Relaxed structures from a DFT study of these cases:
- solid Ru(C12H21O)(C5Me5) (C12H21O has SMILES C=C(C=C([O-])C(C)(C)C)C(C)(C)C); molecular crystal, 4 formula units per primitive cell
- gaseous Ru(C12H21O)(C5Me5) (C12H21O has SMILES C=C(C=C([O-])C(C)(C)C)C(C)(C)C); 4 formula units per primitive cell

They can include metastable forms, forms that only their symmetry keeps from distorting, and reference structures, such as a clean host or a free molecule. Many lattices were held, and may come from another functional.

The crystal (RuC22H36O), relaxed in rev-vdW-DF2 with the lattice free:
{"group": "P2_12_12_1", "cell": {"a": 11.441, "b": 13.083, "c": 13.502}, "sites": [["C", "4a", 0.0012, 0.5774, 0.0957], ["C", "4a", 0.0059, 0.1165, 0.2974], ["C", "4a", 0.0135, 0.968, 0.9293], ["C", "4a", 0.0216, 0.7851, 0.8467], ["C", "4a", 0.0402, 0.727, 0.2036], ["C", "4a", 0.0592, 0.7256, 0.5496], ["C", "4a", 0.0685, 0.867, 0.9071], ["C", "4a", 0.0748, 0.5493, 0.2675], ["C", "4a", 0.0748, 0.5927, 0.8163], ["C", "4a", 0.0878, 0.2932, 0.714], ["C", "4a", 0.0968, 0.6979, 0.8555], ["C", "4a", 0.1291, 0.1058, 0.2523], ["C", "4a", 0.1654, 0.1778, 0.1785], ["C", "4a", 0.1742, 0.8296, 0.9531], ["C", "4a", 0.1918, 0.7412, 0.5523], ["C", "4a", 0.1936, 0.7265, 0.9183], ["C", "4a", 0.2066, 0.0246, 0.2799], ["C", "4a", 0.2106, 0.3433, 0.451], ["C", "4a", 0.2218, 0.8208, 0.6318], ["C", "4a", 0.231, 0.7872, 0.4525], ["C", "4a", 0.2371, 0.8853, 0.0337], ["C", "4a", 0.2458, 0.3614, 0.0682], ["H", "4a", 0.0143, 0.7993, 0.5403], ["H", "4a", 0.0156, 0.593, 0.7522], ["H", "4a", 0.0205, 0.279, 0.3348], ["H", "4a", 0.0236, 0.4693, 0.4951], ["H", "4a", 0.027, 0.9973, 0.4118], ["H", "4a", 0.0279, 0.6912, 0.6191], ["H", "4a", 0.0331, 0.5441, 0.8733], ["H", "4a", 0.035, 0.6747, 0.4878], ["H", "4a", 0.0471, 0.4686, 0.2646], ["H", "4a", 0.0519, 0.1246, 0.4543], ["H", "4a", 0.0547, 0.7563, 0.279], ["H", "4a", 0.0574, 0.4856, 0.6228], ["H", "4a", 0.0727, 0.5743, 0.3455], ["H", "4a", 0.0782, 0.0302, 0.9252], ["H", "4a", 0.0785, 0.3516, 0.7724], ["H", "4a", 0.0925, 0.5814, 0.0701], ["H", "4a", 0.1091, 0.2434, 0.1643], ["H", "4a", 0.1099, 0.2203, 0.75], ["H", "4a", 0.1249, 0.7302, 0.1649], ["H", "4a", 0.1326, 0.3004, 0.4746], ["H", "4a", 0.1504, 0.355, 0.0594], ["H", "4a", 0.1566, 0.5546, 0.794], ["H", "4a", 0.1628, 0.3151, 0.6671], ["H", "4a", 0.1659, 0.5543, 0.2409], ["H", "4a", 0.1752, 0.194, 0.9531], ["H", "4a", 0.1801, 0.891, 0.0995], ["H", "4a", 0.1814, 0.8574, 0.4366], ["H", "4a", 0.1825, 0.154, 0.5569], ["H", "4a", 0.1833, 0.9803, 0.3455], ["H", "4a", 0.1841, 0.3956, 0.3911], ["H", "4a", 0.2152, 0.7324, 0.3918], ["H", "4a", 0.2236, 0.5829, 0.5125], ["H", "4a", 0.236, 0.6074, 0.6425], ["H", "4a", 0.2383, 0.3913, 0.5142], ["H", "4a", 0.2395, 0.0358, 0.5133], ["H", "4a", 0.2433, 0.0169, 0.7242], ["O", "4a", 0.1472, 0.8947, 0.6502], ["Ru", "4a", 0.1959, 0.8354, 0.794]]}

A free molecule (22 C, 36 H, 1 O and 1 Ru atoms), relaxed in rev-vdW-DF2:
60
pbc="F F F"
H 0.862 3.1 0.087
H 2.032 4.08 -0.835
H 0.588 3.449 -1.644
H 3.014 1.812 0.744
H 3.901 0.888 -0.492
H 4.037 2.673 -0.434
H 3.29 1.209 -2.976
H 1.853 2.169 -3.42
H 3.314 2.988 -2.798
H -2.337 -1.181 -3.776
H -3.708 -0.047 -3.607
H -2.048 0.576 -3.826
H -4.055 1.196 -1.353
H -2.692 1.26 -0.203
H -2.549 1.998 -1.821
H -3.079 -2.308 -1.618
H -3.211 -1.353 -0.119
H -4.386 -1.122 -1.439
H 0.603 1.671 3.896
H 1.736 1.941 2.554
H 0.01 2.31 2.348
H -2.092 1.374 2.145
H -2.965 -0.144 1.851
H -2.383 0.244 3.485
H 3.29 -1.332 3.074
H 3.438 -1.056 1.32
H 3.254 0.324 2.427
H -1.73 -3.428 2.667
H -2.726 -2.388 1.632
H -1.564 -3.517 0.9
H 0.778 -4.059 0.989
H 1.571 -3.89 2.574
H 2.379 -3.302 1.1
H -1.062 -2.587 -1.398
H 0.563 -1.964 -2.002
H -0.564 1.695 -1.47
O 1.925 -0.482 -1.151
C 1.355 3.213 -0.891
C 3.352 1.82 -0.302
C 2.686 2.087 -2.703
C -2.649 -0.215 -3.35
C -2.958 1.142 -1.264
C -3.326 -1.317 -1.211
C 0.72 1.6 2.799
C -2.133 0.307 2.41
C 2.933 -0.709 2.236
C -1.726 -2.826 1.741
C 1.404 -3.393 1.601
C 2.16 1.957 -1.256
C -2.459 -0.205 -1.817
C -0.377 -1.741 -1.495
C -0.098 0.712 -1.492
C 1.317 0.674 -1.247
C -0.954 -0.434 -1.58
C 0.471 0.2 2.334
C -0.834 -0.381 2.13
C 1.447 -0.82 2.107
C -0.658 -1.78 1.82
C 0.759 -2.055 1.777
Ru 0.285 -0.633 0.241
